Relaxed structures from a DFT study of interstitial F in GaN (P63mc)

They can include metastable forms, forms that only their symmetry keeps from distorting, and reference structures, such as a clean host or a free molecule. Many lattices were held, and may come from another functional. Learned potentials proposed many of the starting structures, and made any amorphous part.

A supercell with the defect (1 F, 36 Ga and 36 N atoms, charge -1), relaxed in HSE06:
73
Lattice="-7.9599 2.7574 5.1846 7.9599 -2.7574 5.1846 4.7759 8.2721 5.1846" pbc="T T T"
N -0.007 1.82 1.934
Ga -1.597 0.913 2.588
Ga 1.575 0.915 2.6
N 6.372 -1.823 4.541
N -1.605 0.912 4.542
N 0.001 3.6 4.481
N 3.188 3.67 4.54
N 1.594 0.905 4.552
N 4.754 0.908 4.581
N -3.184 3.676 4.551
Ga 4.769 -0.929 5.198
Ga -3.178 1.848 5.201
Ga -0.004 1.822 5.17
Ga 3.174 1.842 5.2
Ga 6.358 1.837 5.172
Ga -1.575 4.608 5.192
Ga 1.578 4.602 5.189
Ga 4.769 4.597 5.173
Ga 3.2 7.361 5.166
F 0.002 5.513 5.972
N 4.786 -0.907 7.148
N -0.004 1.847 7.131
N 6.374 1.839 7.124
N 4.784 4.599 7.118
N 7.968 4.592 7.12
N 6.363 7.349 7.148
N 3.182 7.351 7.127
N -3.196 1.823 7.151
N 3.198 1.827 7.152
N -1.69 4.546 7.209
N 1.684 4.541 7.207
N -4.802 4.585 7.151
N -0.001 7.462 7.209
Ga -1.591 0.925 7.773
Ga 1.589 0.939 7.777
Ga 4.795 0.923 7.783
Ga 7.963 0.904 7.753
Ga -3.231 3.651 7.82
Ga -0.003 3.697 7.766
Ga 3.231 3.655 7.812
Ga 6.371 3.684 7.753
Ga 9.572 3.682 7.752
Ga -4.777 6.433 7.773
Ga -1.581 6.431 7.77
Ga 1.58 6.427 7.764
Ga 4.768 6.428 7.771
Ga 7.955 6.417 7.782
Ga 0.001 9.246 7.815
N 1.594 0.925 9.732
N -0.005 3.68 9.731
N 6.306 3.717 9.667
N 9.622 3.713 9.665
N -1.593 6.437 9.733
N 1.591 6.435 9.729
N 4.769 6.445 9.725
N 7.96 6.432 9.733
N -3.163 9.198 9.725
N 3.188 3.666 9.761
N 0.003 9.217 9.763
Ga 0 1.843 10.359
Ga 3.191 1.832 10.385
Ga 1.591 4.593 10.355
Ga 4.77 4.604 10.365
Ga 7.962 4.573 10.377
Ga 6.371 7.344 10.372
Ga -0.001 7.36 10.354
Ga 3.18 7.354 10.358
Ga -1.59 10.12 10.382
N 1.595 4.593 12.306
N 4.777 4.601 12.323
N 3.202 7.364 12.302
N 6.365 7.378 12.327
Ga 4.785 6.44 12.956

A supercell with the defect (1 F, 36 Ga and 36 N atoms, charge -1), relaxed in PBEsol:
73
Lattice="-7.9599 2.7574 5.1846 7.9599 -2.7574 5.1846 4.7759 8.2721 5.1846" pbc="T T T"
N -0.008 1.82 1.933
Ga -1.597 0.913 2.589
Ga 1.574 0.915 2.601
N 6.371 -1.824 4.541
N -1.605 0.912 4.541
N 0.001 3.603 4.482
N -3.187 3.675 4.549
N 3.19 3.668 4.537
N 1.594 0.906 4.552
N 4.754 0.908 4.582
Ga 4.769 -0.93 5.199
Ga -3.178 1.848 5.202
Ga -0.006 1.823 5.171
Ga 3.173 1.841 5.202
Ga 6.358 1.837 5.173
Ga -1.579 4.606 5.192
Ga 1.582 4.599 5.188
Ga 4.77 4.596 5.173
Ga 3.2 7.361 5.167
F 0.002 5.513 5.987
N 4.787 -0.907 7.147
N -0.005 1.848 7.13
N 6.374 1.84 7.123
N 4.786 4.599 7.117
N 7.969 4.592 7.119
N 6.362 7.349 7.147
N 3.182 7.35 7.126
N -3.196 1.823 7.151
N 3.198 1.827 7.151
N -1.694 4.544 7.208
N 1.688 4.539 7.205
N -4.803 4.585 7.15
N -0.001 7.467 7.207
Ga -1.591 0.925 7.774
Ga 1.588 0.941 7.777
Ga 4.796 0.923 7.783
Ga 7.964 0.905 7.754
Ga -3.235 3.65 7.823
Ga -0.003 3.699 7.764
Ga 3.236 3.654 7.815
Ga 6.372 3.684 7.754
Ga 9.573 3.682 7.752
Ga -4.776 6.433 7.772
Ga -1.58 6.431 7.769
Ga 1.579 6.426 7.762
Ga 4.768 6.427 7.772
Ga 7.954 6.417 7.781
Ga 0.001 9.251 7.817
N 1.593 0.926 9.73
N -0.005 3.68 9.729
N 6.308 3.716 9.668
N 9.62 3.711 9.666
N -1.592 6.437 9.731
N 1.591 6.434 9.727
N 4.77 6.445 9.725
N 7.96 6.435 9.73
N -3.163 9.198 9.724
N 3.189 3.665 9.762
N 0.003 9.217 9.764
Ga -0.001 1.843 10.359
Ga 3.189 1.83 10.386
Ga 1.59 4.593 10.355
Ga 4.77 4.605 10.367
Ga 7.962 4.577 10.377
Ga 6.371 7.344 10.373
Ga 0 7.36 10.354
Ga 3.18 7.354 10.358
Ga -1.591 10.12 10.383
N 1.596 4.593 12.306
N 4.777 4.602 12.323
N 3.202 7.364 12.3
N 6.365 7.379 12.326
Ga 4.785 6.441 12.957

A supercell with the defect (1 F, 36 Ga and 36 N atoms, charge -1), relaxed in RPBE:
73
Lattice="-7.9599 2.7574 5.1846 7.9599 -2.7574 5.1846 4.7759 8.2721 5.1846" pbc="T T T"
N -0.01 1.82 1.932
Ga -1.598 0.911 2.589
Ga 1.571 0.915 2.602
N 6.371 -1.824 4.54
N -1.606 0.912 4.541
N 0.001 3.605 4.482
N -3.189 3.673 4.547
N 3.193 3.666 4.534
N 1.593 0.906 4.553
N 4.753 0.907 4.585
Ga 4.769 -0.931 5.2
Ga -3.177 1.848 5.204
Ga -0.007 1.824 5.172
Ga 3.172 1.842 5.203
Ga 6.358 1.837 5.17
Ga -1.586 4.602 5.191
Ga 1.589 4.595 5.187
Ga 4.772 4.596 5.171
Ga 3.2 7.36 5.167
F 0.003 5.513 6.006
N 4.788 -0.907 7.147
N 6.376 1.84 7.121
N -0.007 1.85 7.13
N 4.789 4.598 7.115
N 7.971 4.591 7.117
N 3.181 7.349 7.126
N 6.361 7.349 7.149
N -3.198 1.821 7.152
N 3.2 1.825 7.152
N -1.704 4.54 7.21
N 1.698 4.533 7.207
N -4.806 4.583 7.151
N -0.001 7.477 7.21
Ga -1.591 0.925 7.774
Ga 1.586 0.944 7.777
Ga 4.798 0.923 7.781
Ga 7.965 0.905 7.752
Ga -3.242 3.645 7.826
Ga -0.003 3.702 7.761
Ga 3.244 3.65 7.819
Ga 6.376 3.683 7.752
Ga 9.573 3.681 7.751
Ga -4.775 6.432 7.769
Ga -1.578 6.43 7.766
Ga 1.578 6.425 7.759
Ga 4.767 6.426 7.772
Ga 7.952 6.415 7.779
Ga -0.001 9.259 7.821
N 1.592 0.926 9.73
N -0.005 3.68 9.727
N 6.31 3.715 9.667
N 9.619 3.71 9.666
N -1.592 6.437 9.729
N 1.591 6.434 9.725
N 4.77 6.444 9.724
N 7.959 6.438 9.729
N -3.163 9.198 9.724
N 3.191 3.664 9.766
N 0.002 9.219 9.767
Ga -0.001 1.845 10.358
Ga 3.188 1.829 10.387
Ga 1.591 4.593 10.353
Ga 4.773 4.605 10.368
Ga 7.963 4.585 10.375
Ga 6.37 7.345 10.374
Ga 0 7.36 10.351
Ga 3.179 7.353 10.357
Ga -1.593 10.122 10.385
N 1.597 4.593 12.304
N 4.779 4.602 12.323
N 3.203 7.364 12.3
N 6.363 7.383 12.326
Ga 4.785 6.441 12.957

A supercell with the defect (1 F, 36 Ga and 36 N atoms, charge -1), relaxed in r2SCAN:
73
Lattice="-7.9599 2.7574 5.1846 7.9599 -2.7574 5.1846 4.7759 8.2721 5.1846" pbc="T T T"
N -0.008 1.82 1.933
Ga -1.598 0.912 2.589
Ga 1.574 0.914 2.601
N 6.372 -1.823 4.541
N -1.605 0.911 4.541
N 0.001 3.6 4.482
N 3.187 3.669 4.539
N 1.594 0.904 4.552
N 4.753 0.907 4.582
N -3.184 3.676 4.551
Ga 4.77 -0.93 5.199
Ga -3.177 1.849 5.202
Ga -0.004 1.822 5.171
Ga 3.174 1.842 5.201
Ga 6.358 1.838 5.172
Ga -1.574 4.608 5.193
Ga 1.579 4.603 5.19
Ga 4.77 4.598 5.173
Ga 3.201 7.362 5.166
F 0.002 5.514 5.972
N 4.786 -0.906 7.148
N -0.004 1.849 7.13
N 6.374 1.84 7.123
N 4.785 4.6 7.116
N 7.969 4.592 7.119
N 6.363 7.349 7.148
N 3.182 7.351 7.126
N -3.197 1.822 7.151
N 3.199 1.827 7.151
N -1.693 4.545 7.208
N 1.686 4.541 7.206
N -4.803 4.586 7.151
N -0.001 7.465 7.208
Ga -1.591 0.925 7.774
Ga 1.588 0.94 7.778
Ga 4.796 0.923 7.784
Ga 7.963 0.904 7.753
Ga -3.234 3.649 7.822
Ga -0.004 3.698 7.765
Ga 3.234 3.654 7.814
Ga 6.371 3.683 7.753
Ga 9.572 3.682 7.751
Ga -4.778 6.432 7.774
Ga -1.581 6.43 7.769
Ga 1.578 6.426 7.763
Ga 4.768 6.427 7.772
Ga 7.953 6.416 7.783
Ga 0 9.249 7.817
N 1.594 0.925 9.731
N -0.005 3.68 9.729
N 6.306 3.716 9.667
N 9.622 3.712 9.665
N -1.593 6.437 9.731
N 1.591 6.434 9.727
N 4.769 6.444 9.725
N 7.96 6.431 9.732
N -3.163 9.198 9.724
N 3.188 3.665 9.762
N 0.003 9.217 9.763
Ga 0.001 1.844 10.359
Ga 3.191 1.832 10.386
Ga 1.59 4.594 10.355
Ga 4.77 4.605 10.367
Ga 7.963 4.573 10.378
Ga 6.372 7.344 10.373
Ga 0 7.361 10.354
Ga 3.18 7.354 10.358
Ga -1.59 10.121 10.383
N 1.595 4.593 12.305
N 4.777 4.601 12.323
N 3.203 7.364 12.301
N 6.365 7.38 12.326
Ga 4.785 6.44 12.957
